Relaxed structures from a DFT study of an O vacancy in amorphous In-Zn oxide (In:Zn = 5:1)

They can include metastable forms and reference structures, such as a clean host or a free molecule. Learned potentials proposed many of the starting structures, and made any amorphous part.

A periodic cell (In60O101Zn12, charge +2), relaxed in r2SCAN:
173
Lattice="13.2524 0 0 0 13.2524 0 0 0 13.2524" pbc="T T T"
O 12.222 5.487 0.03
In 6.991 9.967 0.045
O 9.184 0.271 0.098
In 10.743 6.978 0.085
O 4.597 9.743 0.307
Zn 4.216 11.643 0.421
O 6.18 1.747 0.466
O 6.266 4.855 0.49
In 7.257 6.716 0.487
In 10.22 11.632 0.505
O 11.353 2.914 0.755
O 2.639 3.876 0.882
O 6.249 11.923 0.87
Zn 9.65 4.387 1.044
O 1.594 9.178 1.297
O 11.921 10.281 1.499
O 6.809 8.486 1.579
O 8.736 10.61 1.55
O 3.395 12.956 1.577
In 10.02 1.41 1.672
In 1.744 2.204 1.745
In 2.426 5.788 1.78
In 13.136 12.025 1.752
In 12.511 4.608 1.883
In 12.963 8.309 1.879
In 5.029 1.002 2.01
O 10.936 7.715 2.038
O 11.147 12.85 1.994
O 8.306 5.844 2.065
Zn 5.071 8.997 2.142
O 8.763 3.054 2.184
O 3.723 7.476 2.344
In 6.93 4.147 2.351
O 0.699 0.561 2.537
O 0.47 6.28 2.552
Zn 10.126 9.56 2.588
In 7.384 11.79 2.706
O 10.749 4.821 2.882
O 0.46 3.338 2.986
O 3.313 1.848 3.137
O 6.002 2.486 3.227
O 8.527 0.163 3.304
In 2.301 9.343 3.319
O 4.231 10.149 3.447
O 1.23 11.314 3.369
In 9.785 6.613 3.468
O 5.736 12.943 3.528
In 2.574 13.022 3.571
O 10.906 1.719 3.698
O 3.004 5.028 3.716
O 5.748 5.044 3.946
O 9.128 8.49 4.048
O 0.189 8.872 3.96
In 12.932 1.518 4.176
In 9.754 3.426 4.193
In 4.342 6.741 4.246
O 10.821 10.624 4.152
In 10.331 12.789 4.164
In 4.304 3.349 4.28
Zn 1.16 4.523 4.406
O 7.178 10.729 4.543
In 6.868 1.114 4.723
In 12.861 10.837 4.765
O 8.798 5.368 4.898
Zn 7.44 8.831 4.857
In 5.18 11.261 4.983
O 2.77 8.045 5.081
O 1.483 0.805 5.16
O 11.224 7.104 5.219
O 12.252 12.902 5.151
O 6.039 7.605 5.287
O 8.348 2.382 5.371
In 0.065 7.409 5.424
O 3.55 12.452 5.518
O 0.121 3.081 5.587
In 6.896 5.482 5.678
In 10.427 9.095 5.736
O 5.151 2.048 5.859
O 1.022 5.695 5.93
O 10.559 3.937 6.127
O 3.163 3.765 6.157
O 1.271 10.569 6.162
O 9.585 12.738 6.157
O 6.362 12.781 6.252
O 4.857 5.664 6.535
In 1.811 2.333 6.588
O 8.572 9.509 6.637
In 8.019 11.546 6.638
In 1.685 12.543 6.59
In 9.939 5.866 6.739
O 11.733 10.519 6.721
In 2.922 9.361 6.768
O 4.92 10.044 6.83
In 2.785 5.85 6.962
In 4.696 0.39 7.215
In 8.99 2.777 7.295
In 12.189 3.413 7.268
O 6.974 3.984 7.349
O 7.82 6.637 7.271
In 11.349 12.772 7.254
O 0.245 8.159 7.408
In 4.907 3.564 7.467
In 5.593 7.534 7.491
O 11.131 1.671 7.727
O 10.562 7.618 7.745
O 2.602 0.78 7.784
O 3.429 7.642 7.91
O 0.087 12.586 8.021
In 0.069 10.207 8.083
O 0.687 2.726 8.394
O 12.518 5.1 8.423
In 8.665 8.306 8.415
O 9.505 4.558 8.529
O 5.213 1.907 8.731
O 2.116 10.019 8.704
O 7.6 11.553 8.694
O 3.034 4.76 8.785
In 12.345 7.131 8.821
In 5.713 10.669 8.789
O 8.66 1.549 8.929
O 6.636 8.733 8.876
O 4.427 12.375 9.023
In 7.451 5.231 9.063
O 5.648 6.248 9.31
In 1.051 0.916 9.41
In 1.047 4.595 9.401
O 10.665 12.578 9.415
Zn 7.024 2.089 9.655
In 10.577 1.499 9.766
In 2.595 8.219 9.839
O 8.679 6.665 10.032
O 0.998 6.781 9.984
O 9.468 9.409 10.016
O 12.583 10.068 10.03
O 4.483 9.696 10.159
In 9.039 11.446 10.233
Zn 4.22 5.434 10.335
In 4.391 0.741 10.44
In 2.96 11.129 10.431
O 1.267 12.404 10.507
O 7.303 3.795 10.63
In 10.05 5.143 10.641
Zn 5.604 8.004 10.551
O 2.56 1.666 10.726
O 12.479 1.031 10.763
O 11.514 6.839 10.778
In 12.434 12.087 10.845
O 10.891 3.262 10.899
O 6.286 1.117 11.184
O 3.877 7.208 11.195
Zn 8.517 8.095 11.262
In 11.224 9.135 11.291
O 4.311 3.872 11.439
O 0.691 4.197 11.418
O 2.065 9.483 11.589
O 10.772 11.242 11.824
O 7.686 11.395 11.84
In 0.306 6.457 11.987
O 3.636 12.515 11.953
In 2.477 3.276 12.134
O 6.807 8.098 12.125
In 12.45 2.712 12.209
Zn 1.769 0.011 12.334
In 6.125 3.333 12.29
O 9.319 5.529 12.734
O 9.698 8.611 12.689
In 7.189 0.055 12.756
O 12.684 8.324 12.79
Zn 0.659 9.965 12.864
O 1.07 1.784 13.023
In 3.175 8.323 13
O 0.367 11.906 12.962
O 2.026 6.605 13.166

A periodic cell (In60O101Zn12, charge +2), relaxed in HSE06:
173
Lattice="13.2524 0 0 0 13.2524 0 0 0 13.2524" pbc="T T T"
In 7.01 9.98 0.041
O 9.159 0.299 0.127
O 12.251 5.512 0.05
In 10.761 6.982 0.091
O 4.577 9.74 0.282
O 6.126 1.741 0.42
Zn 4.223 11.651 0.414
O 6.279 4.871 0.514
In 7.202 6.755 0.542
In 10.194 11.67 0.489
O 11.366 2.912 0.745
O 2.587 3.892 0.869
O 6.268 11.908 0.86
Zn 9.658 4.387 1.04
O 1.6 9.157 1.341
O 11.951 10.275 1.53
O 8.755 10.627 1.549
O 6.798 8.533 1.58
O 3.419 12.96 1.595
In 10.036 1.427 1.678
In 1.721 2.228 1.745
In 2.442 5.8 1.77
In 13.121 12.035 1.757
In 12.511 4.628 1.892
In 12.971 8.311 1.914
In 5.026 1.021 2.01
O 10.952 7.705 2.045
O 11.142 12.857 1.974
O 8.303 5.867 2.062
Zn 5.029 9.014 2.111
O 8.771 3.066 2.195
O 3.804 7.411 2.308
In 6.947 4.17 2.369
O 0.693 0.577 2.533
O 0.492 6.273 2.548
Zn 10.151 9.571 2.582
In 7.397 11.788 2.706
O 10.75 4.829 2.889
O 0.444 3.349 2.99
O 3.308 1.871 3.114
O 6.005 2.504 3.207
O 8.542 0.142 3.323
In 2.284 9.398 3.349
O 4.213 10.18 3.424
O 1.208 11.34 3.384
In 9.786 6.62 3.473
O 5.769 12.965 3.503
In 2.556 13.051 3.554
O 10.913 1.727 3.696
O 3.028 5.029 3.712
O 5.761 5.044 3.968
O 9.124 8.488 4.05
O 0.193 8.871 3.998
In 12.932 1.53 4.18
In 9.765 3.43 4.203
In 4.349 6.753 4.23
O 10.825 10.63 4.159
In 10.337 12.786 4.173
In 4.307 3.353 4.267
Zn 1.171 4.554 4.389
O 7.152 10.726 4.534
In 6.882 1.122 4.704
In 12.856 10.837 4.779
O 8.806 5.375 4.906
Zn 7.432 8.832 4.877
O 2.825 8.099 5.044
In 5.167 11.292 4.95
O 12.246 12.906 5.144
O 1.469 0.822 5.157
O 11.216 7.127 5.238
O 6.027 7.583 5.325
O 8.367 2.368 5.369
In 0.039 7.42 5.467
O 3.545 12.492 5.472
O 0.123 3.095 5.594
In 6.907 5.491 5.682
In 10.414 9.109 5.725
O 5.166 2.037 5.824
O 1.08 5.745 5.902
O 10.551 3.939 6.145
O 3.182 3.736 6.175
O 1.293 10.574 6.169
O 9.601 12.687 6.165
O 6.368 12.796 6.234
In 1.802 2.337 6.593
O 4.882 5.603 6.586
O 8.578 9.512 6.644
In 8.003 11.546 6.636
In 1.684 12.549 6.562
O 11.752 10.502 6.708
In 9.925 5.86 6.758
In 2.947 9.358 6.762
O 4.886 10.135 6.806
In 2.81 5.807 6.982
In 4.693 0.377 7.196
In 8.98 2.788 7.295
In 12.185 3.399 7.265
O 7.013 3.979 7.345
O 7.817 6.621 7.289
In 11.354 12.765 7.255
In 4.97 3.513 7.413
O 0.213 8.155 7.435
In 5.6 7.454 7.533
O 11.144 1.658 7.725
O 2.594 0.772 7.759
O 10.541 7.59 7.766
O 3.443 7.631 7.887
O 0.089 12.578 7.998
In 0.076 10.202 8.079
O 0.684 2.714 8.398
O 12.528 5.099 8.391
In 8.653 8.298 8.419
O 9.505 4.552 8.546
O 5.21 1.89 8.703
O 2.111 9.982 8.704
O 7.582 11.522 8.685
O 2.971 4.795 8.82
In 12.325 7.117 8.83
O 6.616 8.722 8.849
In 5.688 10.66 8.758
O 8.673 1.576 8.928
O 4.414 12.371 8.998
In 7.46 5.2 9.09
O 5.669 6.223 9.346
In 1.062 0.905 9.402
In 1.009 4.591 9.416
O 10.644 12.579 9.419
Zn 7.021 2.05 9.678
In 10.584 1.5 9.751
In 2.576 8.2 9.823
O 8.678 6.638 10.041
O 0.975 6.784 10.003
O 9.455 9.398 10.019
O 12.548 10.085 10.008
O 4.482 9.709 10.147
In 9.027 11.427 10.214
Zn 4.2 5.431 10.334
In 4.386 0.703 10.424
In 2.941 11.106 10.431
O 1.251 12.392 10.491
O 7.248 3.763 10.644
Zn 5.601 8.018 10.561
O 2.572 1.646 10.72
In 10.076 5.144 10.652
O 12.476 1.019 10.755
O 11.514 6.834 10.775
In 12.422 12.087 10.828
O 10.904 3.254 10.886
O 6.278 1.023 11.152
O 3.864 7.226 11.173
Zn 8.531 8.056 11.278
In 11.223 9.145 11.293
O 0.68 4.177 11.42
O 4.282 3.891 11.481
O 2.048 9.476 11.584
O 10.789 11.247 11.838
O 7.74 11.398 11.863
O 3.616 12.489 11.937
In 0.314 6.476 12.003
In 2.458 3.257 12.129
O 6.818 8.1 12.144
In 12.447 2.697 12.202
In 6.092 3.365 12.312
Zn 1.757 13.248 12.326
O 9.381 5.514 12.727
O 9.721 8.596 12.68
In 7.184 0.055 12.754
O 12.679 8.33 12.786
Zn 0.659 9.958 12.897
O 1.072 1.781 13.021
In 3.171 8.331 12.971
O 0.378 11.899 12.985
O 2.034 6.628 13.165

A periodic cell (In60O101Zn12, charge +2), relaxed in r2SCAN:
173
Lattice="13.2524 0 0 0 13.2524 0 0 0 13.2524" pbc="T T T"
O 12.259 5.439 0.027
O 9.182 0.304 0.107
In 10.783 6.939 0.055
In 7 9.998 0.122
O 4.63 9.743 0.316
Zn 4.22 11.649 0.414
O 6.181 1.777 0.468
O 6.278 4.879 0.513
In 10.193 11.665 0.495
In 7.256 6.746 0.585
O 11.37 2.903 0.76
O 2.681 3.84 0.888
O 6.238 11.961 0.882
Zn 9.662 4.386 1.068
O 1.611 9.171 1.319
O 11.926 10.258 1.494
O 8.722 10.612 1.531
O 3.391 12.957 1.573
In 10.042 1.422 1.683
In 1.769 2.173 1.75
In 2.45 5.754 1.775
O 6.792 8.523 1.82
In 13.128 12.014 1.764
In 12.529 4.574 1.886
In 12.999 8.264 1.879
In 5.04 0.989 2.011
O 10.993 7.66 2.015
O 11.142 12.846 1.993
O 8.311 5.859 2.119
O 8.779 3.059 2.205
Zn 4.96 9.03 2.155
O 3.727 7.449 2.329
In 6.935 4.121 2.356
O 0.713 0.541 2.545
Zn 10.213 9.564 2.524
O 0.496 6.238 2.559
In 7.386 11.827 2.711
O 10.774 4.801 2.899
O 0.487 3.317 2.988
O 3.33 1.821 3.154
O 6.025 2.453 3.228
O 8.534 0.184 3.317
In 2.257 9.345 3.371
O 1.212 11.31 3.39
In 9.856 6.607 3.485
O 4.156 10.21 3.45
O 5.727 12.941 3.55
In 2.607 12.982 3.585
O 10.929 1.724 3.708
O 3.013 5.003 3.713
O 5.756 4.992 3.941
O 9.159 8.508 3.937
Zn 7.263 8.708 3.936
O 0.162 8.855 3.978
O 10.818 10.66 4.127
In 12.966 1.512 4.183
In 9.765 3.424 4.218
In 10.34 12.813 4.179
In 4.327 3.329 4.277
In 4.33 6.716 4.252
Zn 1.162 4.55 4.393
O 7.151 10.616 4.412
In 6.881 1.103 4.731
In 12.852 10.837 4.786
O 8.828 5.383 4.918
O 6.097 7.622 5.044
In 5.223 11.193 5
O 2.77 8.06 5.095
O 1.526 0.787 5.167
O 12.265 12.915 5.164
O 11.19 7.162 5.253
O 8.361 2.374 5.39
In 0.035 7.427 5.485
O 0.163 3.081 5.587
In 6.901 5.577 5.629
O 3.583 12.382 5.568
In 10.336 9.161 5.665
O 5.164 2.008 5.863
O 1.037 5.714 5.931
O 10.58 3.948 6.148
O 3.221 3.784 6.171
O 1.274 10.56 6.174
O 6.385 12.712 6.242
O 9.592 12.759 6.169
O 4.848 5.824 6.45
In 1.861 2.335 6.578
In 1.699 12.532 6.609
O 11.746 10.518 6.703
In 8.053 11.556 6.723
In 9.936 5.88 6.755
In 2.917 9.363 6.794
O 8.714 9.621 6.815
O 4.972 9.926 6.867
In 2.804 5.888 6.972
In 4.716 0.359 7.209
In 8.995 2.803 7.305
In 12.222 3.405 7.264
O 6.945 4.047 7.311
O 7.778 6.709 7.266
In 11.364 12.773 7.259
In 5.635 7.665 7.419
In 4.928 3.554 7.46
O 0.251 8.149 7.46
O 11.154 1.673 7.733
O 2.625 0.777 7.787
O 10.572 7.548 7.835
O 3.431 7.665 7.942
O 0.098 12.582 8.036
In 0.057 10.197 8.095
O 0.726 2.721 8.381
O 12.548 5.081 8.436
O 9.458 4.584 8.53
In 8.703 8.313 8.461
O 5.241 1.894 8.72
O 2.113 10.034 8.725
O 3.07 4.765 8.775
In 5.737 10.673 8.842
O 7.582 11.635 8.77
O 8.671 1.569 8.93
In 12.352 7.102 8.872
O 6.673 8.757 8.937
In 7.413 5.279 9.041
O 4.433 12.364 9.02
O 5.629 6.305 9.285
In 1.067 0.919 9.412
In 1.085 4.583 9.396
O 10.674 12.581 9.424
Zn 7.038 2.108 9.665
In 10.591 1.5 9.765
In 2.614 8.223 9.86
O 1.02 6.769 10
O 8.638 6.672 10.085
O 9.465 9.409 10.088
O 12.584 10.069 10.051
O 4.493 9.704 10.197
Zn 4.241 5.452 10.326
In 9.049 11.45 10.265
In 4.407 0.74 10.429
In 2.959 11.13 10.443
O 1.275 12.415 10.525
O 7.306 3.827 10.622
Zn 5.628 8.008 10.57
O 2.586 1.678 10.712
In 9.996 5.125 10.659
O 12.493 1.04 10.764
O 11.504 6.809 10.829
In 12.444 12.093 10.847
O 10.883 3.262 10.902
O 6.294 1.131 11.184
O 3.905 7.218 11.226
Zn 8.507 8.099 11.325
In 11.231 9.139 11.328
O 4.323 3.896 11.439
O 0.717 4.183 11.411
O 2.08 9.482 11.613
O 10.784 11.253 11.837
O 7.716 11.406 11.894
In 0.328 6.43 11.991
O 3.647 12.521 11.954
In 2.499 3.264 12.137
In 12.46 2.727 12.205
In 6.135 3.368 12.294
O 6.809 8.124 12.259
Zn 1.773 0.004 12.352
O 9.716 8.592 12.736
In 7.19 0.082 12.759
O 9.329 5.503 12.763
O 12.711 8.305 12.794
Zn 0.666 9.957 12.882
O 1.083 1.78 13.022
In 3.185 8.312 13.018
O 0.375 11.895 12.979
O 2.038 6.589 13.175

A periodic cell (In60O101Zn12, charge +2), relaxed in HSE06:
173
Lattice="13.2524 0 0 0 13.2524 0 0 0 13.2524" pbc="T T T"
O 12.273 5.441 0.048
O 9.064 0.517 0.092
In 10.835 6.968 0.055
In 7.021 9.994 0.136
O 5.967 1.77 0.297
O 4.633 9.718 0.303
In 9.886 11.842 0.308
Zn 4.214 11.622 0.415
O 6.312 4.921 0.567
In 7.297 6.774 0.603
O 11.429 2.885 0.754
O 6.253 11.951 0.842
O 2.657 3.806 0.874
Zn 9.619 4.469 1.131
O 1.673 9.077 1.395
O 8.74 10.647 1.539
O 3.389 12.937 1.576
In 10.081 1.475 1.672
In 1.729 2.163 1.741
O 12.141 10.143 1.655
In 13.041 12.027 1.747
In 2.509 5.714 1.76
O 6.822 8.547 1.768
O 11.044 12.808 1.849
In 12.519 4.551 1.882
In 5.003 1 1.977
O 11.06 7.607 2.023
In 13.066 8.197 1.999
Zn 4.95 8.971 2.129
O 8.782 3.085 2.228
O 8.319 5.89 2.162
O 3.865 7.308 2.254
In 6.948 4.167 2.417
O 0.668 0.53 2.536
Zn 10.325 9.641 2.456
O 0.549 6.151 2.599
In 7.376 11.833 2.704
O 10.783 4.801 2.927
O 0.471 3.301 2.987
O 3.31 1.819 3.126
O 6.021 2.443 3.148
O 8.526 0.171 3.339
In 2.257 9.424 3.431
O 4.182 10.2 3.409
O 1.213 11.333 3.423
In 9.897 6.633 3.511
O 5.731 12.956 3.501
In 2.59 12.99 3.567
O 10.934 1.718 3.689
O 3.045 4.98 3.716
Zn 7.331 8.723 3.82
O 9.237 8.559 3.873
O 5.773 4.923 4.006
O 0.189 8.835 4.076
O 10.838 10.723 4.117
In 12.977 1.527 4.191
In 4.331 3.31 4.242
In 9.769 3.426 4.235
In 4.346 6.734 4.247
In 10.333 12.83 4.181
Zn 1.15 4.648 4.322
O 7.137 10.606 4.359
In 6.894 1.094 4.669
O 6.173 7.597 4.836
In 12.862 10.846 4.787
O 8.848 5.421 4.947
In 5.229 11.15 4.974
O 2.844 8.137 5.067
O 1.543 0.808 5.157
O 12.264 12.939 5.154
O 11.173 7.205 5.304
O 8.355 2.369 5.383
O 3.588 12.353 5.539
O 0.182 3.102 5.588
In 6.906 5.698 5.604
In 13.25 7.439 5.588
In 10.319 9.225 5.614
O 5.178 1.937 5.788
O 1.096 5.763 5.913
O 3.312 3.768 6.225
O 10.566 3.942 6.166
O 1.29 10.567 6.21
O 6.389 12.666 6.212
O 9.613 12.739 6.18
O 4.828 5.995 6.386
In 1.874 2.367 6.572
In 1.698 12.546 6.583
O 11.767 10.52 6.679
In 9.918 5.874 6.782
In 2.92 9.352 6.819
O 8.754 9.659 6.836
In 8.063 11.582 6.766
O 4.972 9.886 6.878
In 2.837 5.856 6.999
In 4.705 0.291 7.159
In 12.227 3.392 7.248
In 8.964 2.833 7.295
O 6.937 4.103 7.284
O 7.719 6.748 7.296
In 11.384 12.787 7.251
In 5.033 3.402 7.373
O 0.198 8.15 7.535
In 5.585 7.642 7.552
O 2.625 0.787 7.744
O 11.18 1.669 7.731
O 10.53 7.488 7.902
O 3.379 7.662 7.986
O 0.108 12.591 8.017
In 0.05 10.207 8.101
O 0.73 2.718 8.372
O 12.53 5.077 8.408
O 9.407 4.585 8.534
In 8.688 8.324 8.459
O 5.261 1.813 8.668
O 2.973 4.819 8.816
O 2.09 10.001 8.759
In 5.706 10.664 8.831
O 7.565 11.609 8.799
O 8.685 1.616 8.915
In 12.309 7.081 8.917
O 6.672 8.77 8.981
O 4.384 12.322 8.951
In 7.386 5.266 9.066
O 5.617 6.3 9.321
In 1.089 0.92 9.396
In 1.026 4.58 9.411
O 10.661 12.598 9.427
In 10.595 1.516 9.742
Zn 7.037 2.033 9.709
In 2.542 8.204 9.887
O 0.962 6.763 10.046
O 12.548 10.108 10.037
O 8.61 6.632 10.114
O 9.48 9.407 10.089
O 4.498 9.735 10.224
In 9.071 11.44 10.235
Zn 4.171 5.479 10.308
In 4.39 0.657 10.383
In 2.916 11.085 10.473
O 1.271 12.426 10.517
O 7.191 3.777 10.629
Zn 5.602 8.044 10.629
O 12.489 1.049 10.748
O 2.624 1.668 10.676
In 10.003 5.138 10.678
O 10.868 3.267 10.899
O 11.475 6.778 10.854
In 12.462 12.11 10.854
O 6.319 0.814 11.014
O 3.872 7.245 11.227
Zn 8.546 8.082 11.328
O 0.702 4.143 11.414
In 11.248 9.181 11.355
O 4.263 3.967 11.479
O 2.051 9.463 11.655
O 10.842 11.282 11.866
O 3.627 12.477 11.942
In 0.336 6.423 12.03
In 2.482 3.22 12.126
O 7.986 11.441 12.052
In 12.456 2.712 12.184
In 6.057 3.498 12.333
O 6.846 8.142 12.264
Zn 1.774 13.212 12.377
In 7.114 0.119 12.741
O 9.747 8.6 12.737
O 9.338 5.552 12.799
O 12.705 8.292 12.78
O 1.096 1.748 13.008
In 3.176 8.295 13.036
Zn 0.655 9.918 13.002
O 0.395 11.866 13.005
O 2.04 6.573 13.191

A periodic cell (In60O101Zn12, charge +2), relaxed in r2SCAN:
173
Lattice="13.2524 0 0 0 13.2524 0 0 0 13.2524" pbc="T T T"
O 9.221 0.266 0.099
In 6.978 10.031 0.051
O 12.063 5.627 0.154
O 4.577 9.796 0.276
Zn 9.797 3.895 0.434
In 10.232 6.718 0.424
Zn 4.218 11.696 0.395
O 6.261 1.815 0.465
In 10.272 11.612 0.525
O 6.231 4.914 0.579
O 11.406 2.806 0.709
In 6.896 6.878 0.719
O 2.686 3.875 0.864
O 6.258 11.986 0.879
O 1.638 9.179 1.33
O 11.928 10.305 1.51
O 8.757 10.62 1.555
O 3.437 13.015 1.568
In 9.994 1.333 1.749
In 1.789 2.22 1.738
In 2.466 5.789 1.741
O 6.737 8.681 1.713
O 8.518 6.098 1.823
In 12.955 8.29 1.769
In 13.159 12.041 1.755
In 12.505 4.656 1.915
In 5.093 1.042 2.002
O 8.906 3.157 2.039
O 11.176 12.838 2.03
O 10.958 7.758 2.106
Zn 4.947 9.159 2.143
O 3.94 7.372 2.151
In 7.093 4.171 2.332
O 0.734 0.589 2.522
O 0.535 6.292 2.575
Zn 10.137 9.564 2.626
In 7.409 11.796 2.71
O 0.491 3.358 2.96
O 3.378 1.887 3.127
O 6.098 2.525 3.212
O 10.93 4.873 3.151
O 8.576 0.183 3.265
In 2.212 9.439 3.364
O 1.21 11.376 3.393
In 9.855 6.627 3.539
O 4.137 10.263 3.464
O 5.781 12.975 3.531
In 2.617 13.059 3.559
O 10.929 1.714 3.713
O 3.068 5.061 3.701
O 5.851 5.097 3.878
O 0.149 8.894 3.936
O 9.133 8.49 4.104
In 12.963 1.536 4.165
In 4.375 3.393 4.25
In 9.838 3.453 4.207
In 4.393 6.783 4.154
O 10.8 10.638 4.187
In 10.352 12.788 4.198
Zn 1.188 4.56 4.362
O 7.183 10.745 4.549
In 6.895 1.138 4.733
In 12.842 10.839 4.779
O 8.786 5.351 4.852
Zn 7.442 8.848 4.884
O 2.81 8.073 4.996
In 5.195 11.291 4.996
O 1.512 0.841 5.14
O 12.278 12.914 5.169
O 8.409 2.379 5.34
O 11.234 7.12 5.276
O 6.031 7.618 5.299
In 0.079 7.401 5.372
O 3.575 12.502 5.513
O 0.125 3.101 5.585
In 6.917 5.491 5.681
O 5.196 2.071 5.835
In 10.426 9.102 5.789
O 1.06 5.707 5.904
O 3.201 3.763 6.142
O 1.299 10.576 6.136
O 10.555 3.954 6.174
O 9.591 12.755 6.174
O 6.384 12.801 6.264
In 1.82 2.365 6.586
O 4.912 5.625 6.555
In 1.685 12.559 6.552
In 2.931 9.343 6.75
O 8.57 9.525 6.683
O 11.747 10.532 6.738
In 8.032 11.561 6.673
In 9.949 5.885 6.763
O 4.917 10.072 6.82
In 2.823 5.823 6.944
In 4.694 0.4 7.2
In 9 2.773 7.29
In 12.204 3.42 7.281
O 7.859 6.637 7.264
In 11.366 12.768 7.262
O 7.031 3.976 7.351
O 0.289 8.175 7.353
In 4.958 3.557 7.452
In 5.613 7.518 7.505
O 11.155 1.661 7.729
O 2.598 0.789 7.765
O 10.578 7.646 7.769
O 3.449 7.629 7.884
O 0.109 12.574 8.01
In 0.093 10.208 8.09
O 0.698 2.744 8.407
O 9.526 4.553 8.543
O 12.492 5.116 8.454
In 8.681 8.307 8.467
O 5.217 1.901 8.713
O 2.134 9.996 8.695
O 7.618 11.55 8.727
O 3.022 4.774 8.792
In 12.406 7.184 8.795
In 5.726 10.674 8.776
O 8.669 1.546 8.922
O 6.642 8.731 8.879
O 4.428 12.378 9.008
In 7.475 5.217 9.094
O 5.674 6.252 9.322
In 1.058 0.896 9.389
In 1.037 4.625 9.43
O 10.673 12.542 9.418
Zn 7.028 2.053 9.665
In 10.588 1.459 9.759
In 2.61 8.205 9.847
O 8.704 6.661 10.016
O 1.014 6.785 10.003
O 12.537 9.988 10.011
O 9.445 9.353 10.121
O 4.505 9.696 10.143
Zn 4.224 5.445 10.317
In 9.066 11.391 10.264
In 4.388 0.748 10.426
In 2.987 11.128 10.41
In 10.208 5.153 10.519
O 1.276 12.373 10.488
O 7.222 3.764 10.61
Zn 5.616 8.027 10.569
O 12.503 0.956 10.74
O 2.556 1.684 10.701
O 11.581 6.846 10.728
In 12.441 12.007 10.822
O 10.94 3.202 10.892
O 6.277 1.085 11.181
O 3.901 7.21 11.214
Zn 8.481 7.981 11.34
In 11.221 9.02 11.396
O 4.308 3.906 11.456
O 0.651 4.21 11.454
O 2.122 9.501 11.58
O 10.788 11.177 11.844
O 7.695 11.412 11.852
O 3.64 12.535 11.931
In 0.179 6.487 12.026
In 2.472 3.297 12.117
In 12.515 2.605 12.163
O 6.763 8.124 12.211
Zn 1.777 0.009 12.307
In 6.119 3.402 12.316
O 9.35 5.226 12.472
In 7.224 0.083 12.746
O 12.79 8.425 12.77
O 9.683 8.451 12.754
Zn 0.722 10.006 12.835
O 1.111 1.776 13.013
In 3.166 8.31 13.017
O 0.396 11.924 12.969
O 1.96 6.609 13.149
